Relaxed surfaces of LaAlO3 (Pm-3m)

Miller indices refer to the conventional cell with roughly a = 3.8 Å. A slab's termination, or an adsorbate's site, needn't be the most stable one. Unless it was free, the lattice is the bulk crystal's, which may come from another functional.

A (211) slab (11 Al, 11 La and 33 O atoms), relaxed in r2SCAN with the first 23 atoms held:
55
Lattice="5.3559 0 0 0 6.5597 0 0 0 32.6474" pbc="T T F"
O 0 2.187 13.231
La 2.678 2.187 13.231
Al 2.678 5.466 13.231
O 1.339 4.373 14.005
O 4.017 4.373 14.005
La 0 0 14.778
O 2.678 0 14.778
Al 0 3.28 14.778
O 1.339 2.187 15.551
O 4.017 2.187 15.551
Al 2.678 1.093 16.324
O 0 4.373 16.324
La 2.678 4.373 16.324
O 1.339 0 17.097
O 4.017 0 17.097
La 0 2.187 17.87
O 2.678 2.187 17.87
Al 0 5.466 17.87
O 1.339 4.373 18.643
O 4.017 4.373 18.643
O 0 0 19.416
La 2.678 0 19.416
Al 2.678 3.28 19.416
O 0.012 0.037 7.571
La 5.27 2.007 8.54
O 2.788 1.875 8.742
Al 5.349 5.392 8.78
O 1.313 4.345 9.269
O 4.003 4.387 9.282
Al 2.671 3.25 10.011
La 2.664 0.021 10.194
O 5.344 0.007 10.165
O 1.325 2.195 10.917
O 4.042 2.227 10.964
Al 5.355 1.104 11.706
La 5.353 4.295 11.7
O 2.659 4.378 11.65
O 1.342 0.014 12.465
O 4.009 0.006 12.459
O 1.342 2.173 20.183
O 4.009 2.18 20.188
Al 5.355 1.083 20.941
La 5.353 4.451 20.947
O 2.659 4.368 20.997
O 4.042 6.519 21.684
O 1.325 6.551 21.73
La 2.664 2.165 22.453
O 5.344 2.18 22.482
Al 2.671 5.497 22.637
O 1.313 4.401 23.378
O 4.003 4.359 23.365
O 2.788 0.312 23.905
Al 5.349 3.354 23.867
La 5.27 0.18 24.108
O 0.012 2.15 25.077
